Relaxed structures from a DFT study of an adlayer of CH2CHCH2 on Si-terminated MnP-type RhSi(011) (axes b < a < c)

They can include metastable forms and reference structures, such as a clean host or a free molecule. Learned potentials proposed many of the starting structures, and made any amorphous part.

A slab (C39H65Rh48Si48), relaxed in rev-vdW-DF2 with the first 48 atoms held:
200
Lattice="13.2151 0 0 -5.5688 11.9845 0 0 0 25" pbc="T T F"
Si 12.645 1.027 6
Si 5.431 1.414 6
Si 7.949 4.023 6
Si 0.735 4.41 6
Si 3.253 7.019 6
Si 9.255 7.406 6
Si -1.443 10.016 6
Si 4.559 10.403 6
Rh 10.353 0.718 6.726
Rh 1.421 2.201 6.726
Rh 5.657 3.714 6.726
Rh 9.94 5.197 6.726
Rh 0.961 6.71 6.726
Rh 5.244 8.194 6.726
Rh -3.735 9.707 6.726
Rh 0.548 11.19 6.726
Rh 3.475 0.243 6.992
Rh 7.711 1.756 6.992
Rh -1.221 3.239 6.992
Rh 3.015 4.752 6.992
Rh 7.298 6.235 6.992
Rh -1.681 7.748 6.992
Rh 2.602 9.231 6.992
Rh 6.838 10.744 6.992
Si 3.701 2.543 7.718
Si 9.702 2.93 7.718
Si -0.995 5.539 7.718
Si 5.006 5.926 7.718
Si 7.524 8.535 7.718
Si 0.31 8.922 7.718
Si 2.828 11.531 7.718
Si -4.386 11.918 7.718
Si 0.161 2.173 8.795
Si 6.162 2.559 8.795
Si 8.68 5.169 8.795
Si 1.466 5.556 8.795
Si 3.984 8.165 8.795
Si -3.23 8.552 8.795
Si -0.712 11.161 8.795
Si 5.289 11.548 8.795
Rh 6.848 0.35 9.521
Rh 11.084 1.863 9.521
Rh 2.152 3.346 9.521
Rh 6.388 4.859 9.521
Rh -2.544 6.343 9.521
Rh 1.692 7.856 9.521
Rh 5.975 9.339 9.521
Rh -3.004 10.852 9.521
Rh 8.43 2.929 9.735
Rh 8.045 7.377 9.704
Rh 4.228 1.428 9.838
Rh -0.454 4.409 9.758
Rh 3.738 5.919 9.802
Rh -0.907 8.964 9.779
Rh 3.392 10.421 9.79
Rh 7.573 11.923 9.761
Si 9.106 0.763 10.483
Si 1.928 1.091 10.518
Si 10.497 4.047 10.491
Si -0.251 6.693 10.497
Si 5.762 7.077 10.469
Si 8.203 9.721 10.46
Si 1.121 10.079 10.457
Si 4.413 3.735 10.582
Si 5.636 0.469 11.591
Si 11.673 0.843 11.632
Si 9.394 6.341 11.619
Si 2.166 6.707 11.622
Si 4.797 9.323 11.644
Si -2.477 9.732 11.597
Si 0.909 3.319 11.663
Si 6.902 3.759 11.688
Rh -1.759 7.533 12.092
Rh 7.068 6.103 12.164
Rh 2.417 9.1 12.2
Rh 7.721 1.504 12.275
Rh -1.416 3.15 12.29
Rh 8.753 8.504 12.321
Rh 3.33 0.042 12.379
Rh 9.166 4.103 12.379
Rh 2.866 4.502 12.414
Rh -0.177 10.172 12.407
Rh 6.773 10.522 12.36
Rh 4.209 11.528 12.427
Rh 0.654 0.975 12.55
Rh 4.4 7.064 12.501
Rh 5.023 2.563 12.643
Rh 0.219 5.589 12.656
Si 9.899 1.965 13.289
Si -2.141 5.438 13.324
Si 6.518 8.183 13.329
Si 0.21 7.97 13.353
Si -4.227 10.612 13.39
Si 2.05 11.154 13.424
Si 2.537 2.288 13.452
Si 5.295 4.982 13.459
H 3.184 8.842 13.96
C 4.384 0.059 14.23
H 7.125 1.682 14.217
H 2.32 7.274 14.222
C 3.293 7.767 14.3
C 0.046 11.28 14.293
H 0.105 3.367 14.409
C 2.427 4.917 14.45
C 5.181 11.25 14.374
C -2.348 11.278 14.399
C 6.616 11.373 14.44
C -0.284 0.632 14.544
C 6.331 2.418 14.541
H -2.133 10.215 14.508
H 4.402 1.058 14.623
H 6.905 3.35 14.604
C -0.049 4.424 14.627
H 3.074 5.748 14.65
H 4.908 10.21 14.571
H 6.353 0.019 14.672
H 12.33 1.532 14.677
C 1.046 5.3 14.67
H 9.345 6.235 14.683
H -3.523 8.803 14.903
H -1.336 8.627 14.979
H -0.017 10.476 15.025
H 7.071 10.551 14.982
H 4.63 11.948 15.006
H 2.728 4.102 15.089
C 10.224 5.68 15.06
H -3.07 11.676 15.099
C 9.605 2.094 15.219
H 8.974 3.005 15.213
H 7.895 5.04 15.216
C 6.567 7.857 15.238
C -0.412 8.073 15.229
C -4.164 9.662 15.181
H 0.519 0.575 15.284
H -0.876 4.65 15.299
H 9.883 4.662 15.279
H 0.915 6.201 15.272
H 5.771 7.105 15.274
H 7.493 7.266 15.319
H 8.065 9.242 15.332
H 1.794 9.639 15.263
H 3.43 10.218 15.339
C 2.404 10.559 15.294
C 5.175 4.902 15.396
H -0.742 7.035 15.354
C 2.498 2.167 15.469
H 8.939 1.282 15.553
H 4.63 3.961 15.582
H 2.537 1.094 15.678
H 4.447 5.676 15.672
C 3.672 7.88 15.71
H 3.481 2.551 15.783
C 5.919 2.019 15.925
H 11.43 3.088 15.918
H 4.362 8.681 15.95
H 4.971 1.505 16.094
C 10.727 2.291 16.173
C 7.533 5.05 16.242
C -2.568 6.308 16.344
H 0.475 2.306 16.381
C 1.495 2.693 16.448
C 6.224 4.995 16.443
H -2.587 7.4 16.384
H 5.879 9.64 16.434
C 0.096 8.565 16.539
C 6.445 8.704 16.48
C -3.681 10.237 16.477
C 2.109 11.208 16.596
H 2.552 6.329 16.695
H 0.147 9.647 16.692
H 1.143 11.699 16.728
C 3.258 7.156 16.767
H -2.65 9.991 16.763
C 6.633 2.192 17.05
H 8.263 5.12 17.049
H 7.628 2.631 17.076
H 7.799 11.293 17.149
C 10.94 1.612 17.308
C -4.379 11.001 17.331
C 1.789 3.52 17.459
H 10.929 4.563 17.541
H 5.83 5.029 17.47
C -2.277 5.653 17.477
H 0.363 6.707 17.543
H 10.271 0.813 17.629
H 2.796 3.927 17.597
C 0.416 7.797 17.587
H 3.888 10.633 17.613
C 6.966 8.364 17.664
C 2.919 11.14 17.661
H 3.643 7.387 17.763
H 7.567 7.462 17.792
H 11.794 1.844 17.949
H 6.226 1.851 18.006
H 1.029 3.821 18.184
H -3.928 11.356 18.26
H -2.036 6.202 18.389
H 0.752 8.243 18.525
H 6.825 8.998 18.541
H 2.636 11.576 18.62

A slab (C39H65Rh48Si48), relaxed in rev-vdW-DF2 with the first 48 atoms held:
200
Lattice="13.2151 0 0 -5.5688 11.9845 0 0 0 25" pbc="T T F"
Si 12.645 1.027 6
Si 5.431 1.414 6
Si 7.949 4.023 6
Si 0.735 4.41 6
Si 3.253 7.019 6
Si 9.255 7.406 6
Si -1.443 10.016 6
Si 4.559 10.403 6
Rh 10.353 0.718 6.726
Rh 1.421 2.201 6.726
Rh 5.657 3.714 6.726
Rh 9.94 5.197 6.726
Rh 0.961 6.71 6.726
Rh 5.244 8.194 6.726
Rh -3.735 9.707 6.726
Rh 0.548 11.19 6.726
Rh 3.475 0.243 6.992
Rh 7.711 1.756 6.992
Rh -1.221 3.239 6.992
Rh 3.015 4.752 6.992
Rh 7.298 6.235 6.992
Rh -1.681 7.748 6.992
Rh 2.602 9.231 6.992
Rh 6.838 10.744 6.992
Si 3.701 2.543 7.718
Si 9.702 2.93 7.718
Si -0.995 5.539 7.718
Si 5.006 5.926 7.718
Si 7.524 8.535 7.718
Si 0.31 8.922 7.718
Si 2.828 11.531 7.718
Si -4.386 11.918 7.718
Si 0.161 2.173 8.795
Si 6.162 2.559 8.795
Si 8.68 5.169 8.795
Si 1.466 5.556 8.795
Si 3.984 8.165 8.795
Si -3.23 8.552 8.795
Si -0.712 11.161 8.795
Si 5.289 11.548 8.795
Rh 6.848 0.35 9.521
Rh 11.084 1.863 9.521
Rh 2.152 3.346 9.521
Rh 6.388 4.859 9.521
Rh -2.544 6.343 9.521
Rh 1.692 7.856 9.521
Rh 5.975 9.339 9.521
Rh -3.004 10.852 9.521
Rh 8.428 2.932 9.715
Rh 8.043 7.375 9.701
Rh 4.225 1.421 9.823
Rh -0.455 4.408 9.753
Rh 3.736 5.916 9.809
Rh -0.913 8.954 9.775
Rh 3.388 10.414 9.783
Rh 7.573 11.926 9.758
Si 9.11 0.764 10.45
Si 1.929 1.099 10.516
Si 10.49 4.051 10.479
Si -0.252 6.688 10.509
Si 5.753 7.073 10.469
Si 8.203 9.723 10.451
Si 1.116 10.081 10.455
Si 4.409 3.725 10.614
Si 5.634 0.496 11.61
Si 11.686 0.855 11.629
Si 9.383 6.326 11.604
Si 2.154 6.715 11.634
Si 4.794 9.321 11.642
Si -2.475 9.724 11.587
Si 0.913 3.333 11.674
Si 6.881 3.736 11.716
Rh -1.778 7.519 12.096
Rh 7.737 1.483 12.225
Rh 7.062 6.107 12.157
Rh 2.411 9.12 12.209
Rh -1.419 3.163 12.275
Rh 8.757 8.497 12.303
Rh 6.789 10.523 12.35
Rh 3.327 0.046 12.362
Rh 9.147 4.087 12.358
Rh 2.854 4.523 12.443
Rh -0.196 10.168 12.394
Rh 4.231 11.527 12.393
Rh 0.661 0.984 12.546
Rh 4.389 7.081 12.513
Rh 4.987 2.583 12.668
Rh 0.199 5.596 12.682
Si 9.904 1.967 13.259
Si -2.205 5.429 13.348
Si 6.526 8.197 13.304
Si 0.19 7.973 13.359
Si -4.22 10.596 13.387
Si 2.073 11.204 13.406
Si 2.537 2.302 13.469
Si 5.316 5.002 13.472
H 3.116 8.872 13.993
C 4.345 0.04 14.226
H 2.301 7.275 14.231
C 3.257 7.796 14.32
C 0.002 11.247 14.253
C 5.228 11.224 14.331
H 7.003 1.652 14.429
C -2.386 11.256 14.38
C 6.658 11.364 14.438
C -0.269 0.635 14.539
H 0.058 3.39 14.45
C 2.425 4.919 14.485
H -2.157 10.194 14.476
H 4.945 10.191 14.547
H 6.328 -0.001 14.561
H 4.371 1.02 14.671
H 12.329 1.525 14.661
C -0.072 4.45 14.665
C 1.04 5.307 14.7
H 3.071 5.756 14.678
H 9.164 6.177 14.662
H -3.512 8.736 14.836
C 6.27 2.337 14.88
H 6.709 3.329 14.896
H 4.67 11.944 14.929
H -1.357 8.641 14.983
H -0.017 10.469 15.018
H 7.114 10.552 14.998
H 2.742 4.106 15.122
C 10.048 5.639 15.056
C -4.142 9.59 15.149
H -3.092 11.644 15.105
C 9.656 2.069 15.184
H 9.027 2.978 15.188
H 5.637 7.252 15.219
C 6.521 7.902 15.221
C -0.451 8.056 15.226
H 0.536 0.6 15.277
H 9.698 4.624 15.279
H -0.9 4.694 15.334
H 0.916 6.22 15.286
H -0.812 7.026 15.337
H 7.379 7.215 15.327
H 8.087 9.175 15.307
H 3.459 10.365 15.305
C 2.423 10.691 15.289
C 5.279 4.987 15.428
H 1.853 9.754 15.393
H 8.979 1.253 15.454
C 2.49 2.159 15.467
H 4.822 4.013 15.641
H 4.487 5.713 15.635
H 2.51 1.081 15.66
C 3.619 7.915 15.738
H 3.485 2.506 15.784
H 4.254 8.757 15.993
H 5.611 0.718 16.137
C 5.726 1.803 16.124
H 11.422 3.043 16.065
C 10.734 2.203 16.197
C -2.73 6.278 16.328
H -2.686 7.37 16.343
H 0.478 2.291 16.404
C 6.335 5.314 16.446
H 5.788 9.641 16.439
C -3.627 10.136 16.444
H 7.689 0.59 16.494
C 1.497 2.683 16.457
H 7.766 3.705 16.507
C 0.072 8.519 16.539
C 6.434 8.758 16.452
C 2.212 11.49 16.547
H 2.572 6.3 16.711
H 0.196 9.597 16.692
H -2.609 9.836 16.728
C 3.233 7.163 16.788
C 7.419 4.664 16.887
H 6.103 6.231 16.995
H 7.922 11.296 17.118
C 10.912 1.402 17.257
C 5.359 2.344 17.313
C -4.275 10.943 17.298
H 10.253 0.553 17.456
C 1.797 3.512 17.466
C -2.466 5.632 17.473
H 0.196 6.639 17.528
H 5.43 3.396 17.571
H 2.802 3.925 17.594
H 10.682 4.545 17.557
C 0.32 7.722 17.585
C 7.057 8.482 17.605
H 7.999 5.088 17.708
H 7.759 7.649 17.701
H 3.593 7.411 17.789
C 2.175 10.948 17.771
H 2.273 9.871 17.928
H 11.728 1.577 17.962
H 4.998 1.671 18.095
H 1.043 3.804 18.2
H -3.8 11.275 18.223
H -2.194 6.184 18.375
H 0.66 8.132 18.538
H 6.915 9.11 18.485
H 2.059 11.578 18.656
